Relaxed surfaces of CaBe2Te2 (R-3m)

Miller indices refer to the conventional cell with roughly a = 4.1 Å, c = 24.1 Å. A slab's termination, or an adsorbate's site, needn't be the most stable one. Unless it was free, the lattice is the bulk crystal's, which may come from another functional.

A (10-14) slab (10 Be, 5 Ca and 10 Te atoms), relaxed in r2SCAN+rVV10:
25
Lattice="4.069 0 0 0 9.4571 0 0 0 28.2848" pbc="T T F"
Te 2.034 8.239 7.94
Be 0 2.143 8.034
Te 2.034 3.554 7.957
Ca 0 5.919 8.106
Be 0 0.136 8.489
Be 2.034 3.871 10.53
Te 0 0.635 11.07
Te 0 5.281 11.12
Ca 2.034 7.715 11.059
Be 2.034 2.071 11.585
Be 0 5.638 13.641
Ca 0 0 14.142
Te 2.034 2.41 14.116
Te 2.034 7.047 14.169
Be 0 3.819 14.643
Be 2.034 7.386 16.7
Ca 2.034 1.742 17.226
Te 0 4.176 17.165
Te 0 8.822 17.215
Be 2.034 5.587 17.754
Be 0 9.321 19.796
Ca 0 3.538 20.179
Te 2.034 1.218 20.345
Te 2.034 5.903 20.328
Be 0 7.314 20.251

A (10-17) slab (12 Be, 6 Ca and 12 Te atoms), relaxed in r2SCAN+rVV10:
30
Lattice="4.069 0 0 -2.0345 11.6175 0 0 0 28.7834" pbc="T T F"
Te 2.034 1.569 7.301
Ca 2.034 10.919 8.27
Be 0 2.203 8.439
Te 0 8.578 8.66
Be 2.034 7.284 9.14
Te 0 4.057 9.964
Be 2.034 5.501 10.161
Ca 2.034 1.581 10.594
Be 0 9.418 11.12
Te 2.034 10.871 11.372
Te 2.034 6.445 12.53
Be 0 7.97 12.636
Ca 0 4.124 13.117
Be 0 0.305 13.655
Te 2.034 1.815 13.792
Te 0 8.95 14.992
Be 2.034 10.46 15.128
Ca 2.034 6.641 15.667
Be 2.034 2.795 16.147
Te 0 4.32 16.254
Te 2.034 11.511 17.411
Be 2.034 1.347 17.663
Ca 0 9.184 18.19
Be 0 5.264 18.623
Te 2.034 6.708 18.819
Be 0 3.481 19.644
Te 2.034 2.187 20.123
Be 2.034 8.562 20.345
Ca 2.034 11.464 20.513
Te 0 9.196 21.483

A (11-26) slab (12 Be, 6 Ca and 12 Te atoms), relaxed in r2SCAN+rVV10 with the first 12 atoms held:
30
Lattice="7.0477 0 0 2.3492 9.1607 0 0 0 25.4953" pbc="T T F"
Be 1.175 1.842 10.694
Ca 2.349 7.353 11.156
Be 1.175 3.704 11.617
Te 3.524 4.566 12.045
Te 2.349 0.076 12.089
Be 4.698 0.939 12.517
Ca 5.873 6.45 12.978
Be 4.698 2.8 13.44
Te 7.048 3.662 13.867
Te 8.222 8.333 13.912
Be 1.175 0.035 14.34
Ca 2.349 5.546 14.801
Ca 6.965 0.017 7.674
Te 3.497 6.442 8.338
Be 8.119 6.695 8.347
Te 2.26 1.864 8.357
Ca 5.878 8.334 9.238
Be 4.286 2.767 9.295
Be 4.666 4.749 9.729
Te 7.054 5.427 10.174
Te 5.844 1.081 10.317
Be 1.13 1.859 15.299
Te 3.48 2.766 15.699
Te 4.658 7.384 15.737
Be 6.909 8.063 16.106
Be 4.932 1.076 16.459
Ca 5.875 4.573 16.642
Be 8.357 8.765 17.409
Te 7.03 1.738 17.587
Te 8.194 6.447 17.611

A (1 0 -1 10) slab (12 Be, 6 Ca and 12 Te atoms), relaxed in r2SCAN+rVV10:
30
Lattice="4.069 0 0 0 14.3294 0 0 0 27.4455" pbc="T T F"
Te 2.034 5.075 7.476
Be 0 5.974 8.445
Ca 0 3.037 8.804
Te 0 8.222 9.255
Te 2.034 0.77 9.539
Be 0 13.852 10.178
Be 2.034 8.693 10.477
Ca 2.034 5.758 10.697
Be 0 12.241 11.455
Be 2.034 2.064 11.747
Te 2.034 10.793 11.674
Te 0 3.528 11.844
Ca 0 8.429 12.677
Be 2.034 0.833 13.459
Te 0 13.707 13.546
Te 2.034 6.286 13.9
Be 0 4.831 13.987
Ca 2.034 11.564 14.768
Te 2.034 2.136 15.602
Be 0 3.6 15.698
Te 0 9.2 15.771
Be 2.034 7.752 15.991
Ca 0 14.235 16.749
Be 0 11.3 16.969
Be 2.034 6.142 17.268
Te 0 4.893 17.906
Te 2.034 11.771 18.19
Ca 2.034 2.627 18.642
Be 2.034 14.019 19.001
Te 0 0.588 19.969
